Relaxed structures from a DFT study of these cases:
- a full inhibitor layer of benzenethiol (bound by PhSH + OH* → C6H5S* + H2O) on amorphous HfO2 with 6.7 OH per nm²
- an inhibitor layer of benzenethiol (bound by PhSH + OH* → C6H5S* + H2O) on amorphous HfO2 with 6.7 OH per nm²

They can include metastable forms and reference structures, such as a clean host or a free molecule. Learned potentials proposed many of the starting structures, and made any amorphous part.

A slab (C24H30Hf28O59S4), relaxed in r2SCAN+rVV10 with the first 49 atoms held:
145
Lattice="11.0452 0 0 -0.3012 10.8186 0 0 0 32.5" pbc="T T F"
H 3.936 6.808 6
O 4.147 7.473 6.655
H 0.503 1.544 7.021
H 2.618 3.776 7.005
O 1.034 0.885 7.479
O 1.971 3.436 7.627
H 6.892 8.544 7.691
O 1.544 9.102 7.869
O 9.528 8.735 8.066
Hf 3.057 7.979 8.209
H 4.377 10.627 8.22
O 2.018 6.307 8.3
O 4.565 9.685 8.312
O 6.901 8.257 8.61
Hf -0.088 9.996 8.559
O 10.165 4.413 8.75
Hf 2.333 1.742 8.914
O 4.261 1.958 8.916
Hf 1.026 4.792 8.981
H 6.879 6.044 8.958
O 9.872 0.572 9.287
O 6.962 5.309 9.578
O 7.571 2.533 9.751
Hf 8.725 8.243 9.782
O 1.72 0.124 9.932
Hf 5.617 9.168 10.042
O 1.548 3.061 10.13
Hf 8.717 4.309 10.109
O 3.958 7.954 10.117
Hf 5.618 2.347 10.356
O 9.403 6.454 10.389
O 10.53 9.066 10.431
O 5.564 0.263 10.567
Hf 8.797 1.012 10.78
O 7.66 9.826 10.836
O 0.983 5.385 10.872
O 5.046 4.194 10.951
O 6.887 7.56 10.973
O 9.74 2.813 11.216
Hf 6.206 5.764 11.69
O 1.466 8.172 11.661
Hf 0.733 10.249 11.7
Hf -0.152 6.857 11.828
Hf 0.517 3.438 11.92
O 7.726 4.499 11.956
O 4.279 2.079 12.061
O 6.846 1.814 12.203
Hf 3.387 7.977 12.179
O 5.192 9.052 12.168
O 9.992 0.191 12.25
O 1.023 1.505 12.359
O 4.177 6.144 12.353
O 10.284 5.042 12.606
O 2.814 10.206 12.594
Hf 5.131 0.303 12.688
Hf 7.376 8.703 12.749
Hf 4.002 3.95 12.76
O 9.404 8.123 12.81
O 2.035 4.112 13.159
O 6.82 6.874 13.433
O 5.781 4.346 13.536
O 6.665 10.445 13.533
Hf 7.445 3.162 13.58
O 0.452 9.916 13.724
O 0.387 6.862 13.925
Hf 10.804 1.078 13.994
O -0.04 3.159 14.227
O 2.975 8.108 14.247
O 8.861 1.773 14.267
O 3.832 2.824 14.572
Hf 10.256 5.151 14.598
O 4.447 0.15 14.668
H 5.608 5.124 14.744
O 8.281 4.739 14.822
Hf 10.148 8.61 14.758
Hf 2.239 10.104 14.767
O 7.891 8.731 14.921
O 6.488 1.911 14.997
O 1.587 1.225 15.083
Hf 1.9 3.376 15.105
Hf 7.907 0.217 15.153
O 3.183 5.219 15.305
Hf 7.493 6.682 15.34
O 9.603 10.537 15.344
Hf 1.898 6.847 15.41
O 5.718 5.659 15.606
O 9.516 6.841 15.645
O 0.762 5.014 15.871
O 0.925 8.633 15.858
Hf 4.731 1.762 15.965
H 8.791 2.387 16.7
O 3.032 3.168 16.937
Hf 4.289 5.143 17.001
O 5.492 3.392 17.124
H 6.454 3.498 17.175
O 3.032 6.879 17.181
S 3.146 10.628 17.267
H 0.245 10.337 17.415
S 6.908 0.168 17.483
C 8.401 2.544 17.702
S 6.47 6.785 17.713
H 2.735 2.911 17.826
H 9.436 4.411 17.909
H 2.984 7.493 17.921
C 0.864 0.201 18.191
C 2.218 0.494 18.346
C 7.539 1.616 18.297
C 8.768 3.7 18.385
H 1.22 5.033 18.463
H 8.953 8.058 18.485
H 9.926 0.568 18.896
C 10.976 0.797 19.03
C 6.906 7.783 19.092
C 8.198 8.292 19.229
H 10.286 6.209 19.313
C 2.627 1.364 19.363
C 1.293 5.605 19.381
H 3.681 1.586 19.498
S 3.968 4.839 19.526
C 7.085 1.852 19.598
C 8.285 3.945 19.665
C 0.171 6.263 19.868
H 4.934 7.683 19.94
C 0.329 1.69 20.02
C 5.932 8.09 20.045
H 6.427 1.128 20.065
C 2.513 5.679 20.068
C 1.681 1.969 20.185
H 8.552 4.856 20.186
C 7.453 3.009 20.269
C 8.505 9.115 20.305
H 9.508 9.512 20.399
H 10.635 2.17 20.649
H 2.012 2.67 20.943
C 0.229 6.981 21.057
C 6.252 8.91 21.117
H 7.069 3.189 21.266
C 2.565 6.413 21.26
C 7.535 9.429 21.251
H 10.389 7.473 21.439
H 3.503 6.468 21.801
C 1.432 7.049 21.75
H 5.488 9.149 21.849
H 7.78 10.077 22.085
H 1.494 7.605 22.679
